Relaxed surfaces of MnAlGe (P4/nmm)

Miller indices refer to the conventional cell with roughly a = 3.9 Å, c = 5.8 Å. A slab's termination, or an adsorbate's site, needn't be the most stable one. Unless it was free, the lattice is the bulk crystal's, which may come from another functional.

A (001) slab (4 Al, 4 Ge and 4 Mn atoms, net moment 8.3 μB), relaxed in PBEsol:
12
Lattice="3.8497 0 0 0 3.8497 0 0 0 23.5163" pbc="T T F"
Ge 0 1.925 7.031
Al 1.925 0 7.094
Mn 0 0 8.831
Mn 1.925 1.925 8.831
Ge 1.925 0 10.447
Al 0 1.925 10.543
Al 1.925 0 12.974
Ge 0 1.925 13.069
Mn 0 0 14.685
Mn 1.925 1.925 14.685
Al 0 1.925 16.422
Ge 1.925 0 16.485

A (111) slab (10 Al, 10 Ge and 10 Mn atoms, net moment 18.5 μB), relaxed in PBEsol:
30
Lattice="5.4444 0 0 2.7222 6.425 0 0 0 25.2599" pbc="T T F"
Ge 4.083 0.691 7.165
Al 1.361 0.882 7.324
Mn 2.758 5.269 7.864
Mn 5.409 5.269 7.864
Al 4.083 3.138 7.975
Ge 6.805 3.299 8.08
Ge 4.083 6.137 9.739
Al 6.805 6.26 9.708
Mn 2.723 4.111 10.151
Mn 5.444 4.111 10.151
Al 1.361 2.035 10.62
Ge 4.083 2.124 10.68
Ge 6.805 4.969 12.088
Al 4.083 5.074 12.172
Mn 2.723 2.965 12.63
Mn 5.444 2.965 12.63
Al 4.083 0.855 13.088
Ge 1.361 0.961 13.172
Ge 4.083 3.806 14.58
Al 6.805 3.894 14.64
Mn 2.723 1.818 15.109
Mn 5.444 1.818 15.109
Ge 6.805 6.218 15.521
Al 4.083 6.095 15.552
Ge 1.361 2.631 17.18
Al 4.083 2.792 17.285
Mn 2.758 0.66 17.396
Mn 5.409 0.66 17.396
Al 6.805 5.048 17.936
Ge 4.083 5.238 18.095

A (100) slab (6 Al, 6 Ge and 6 Mn atoms, net moment 12.9 μB), relaxed in PBEsol:
18
Lattice="3.8497 0 0 0 5.8198 0 0 0 23.9044" pbc="T T F"
Ge 1.925 4.36 7.001
Al 1.925 1.746 7.067
Mn 0 0.014 7.253
Al 0 4.094 9.004
Mn 1.925 0.016 9.14
Ge 0 1.626 9.064
Al 1.925 1.728 10.999
Ge 1.925 4.223 10.989
Mn 0 5.818 10.991
Mn 1.925 0.002 12.913
Ge 0 1.597 12.915
Al 0 4.092 12.905
Ge 1.925 4.194 14.841
Mn 0 5.803 14.764
Al 1.925 1.726 14.901
Mn 1.925 5.806 16.652
Al 0 4.074 16.838
Ge 0 1.46 16.904

A (110) slab (16 Al, 16 Ge and 16 Mn atoms, net moment 33.4 μB), relaxed in PBEsol:
48
Lattice="5.4444 0 0 0 11.6396 0 0 0 25.1687" pbc="T T F"
Mn 0 0 7.194
Mn 2.722 0 7.194
Ge 4.083 1.696 8.271
Al 1.361 1.791 8.319
Al 4.083 9.849 8.319
Ge 1.361 9.944 8.271
Ge 1.361 4.317 8.65
Ge 4.083 7.323 8.65
Al 4.083 4.133 8.755
Al 1.361 7.506 8.755
Mn 0 0 9.763
Mn 2.722 0 9.763
Mn 0 5.82 9.952
Mn 2.722 5.82 9.952
Al 4.083 1.768 11.033
Al 1.361 9.872 11.033
Ge 1.361 1.639 11.084
Ge 4.083 10.001 11.084
Al 1.361 4.148 11.348
Al 4.083 7.492 11.348
Ge 4.083 4.284 11.388
Ge 1.361 7.355 11.388
Mn 0 0 12.409
Mn 2.722 0 12.409
Mn 0 5.82 12.76
Mn 2.722 5.82 12.76
Ge 4.083 1.536 13.781
Al 1.361 1.672 13.821
Al 4.083 9.967 13.821
Ge 1.361 10.104 13.781
Al 4.083 4.052 14.135
Ge 1.361 4.181 14.085
Ge 4.083 7.459 14.085
Al 1.361 7.588 14.135
Mn 0 0 15.217
Mn 2.722 0 15.217
Mn 0 5.82 15.405
Mn 2.722 5.82 15.405
Al 4.083 1.686 16.414
Al 1.361 9.953 16.414
Ge 1.361 1.503 16.519
Ge 4.083 10.137 16.519
Al 1.361 4.029 16.85
Ge 4.083 4.124 16.898
Ge 1.361 7.515 16.898
Al 4.083 7.611 16.85
Mn 0 5.82 17.974
Mn 2.722 5.82 17.974
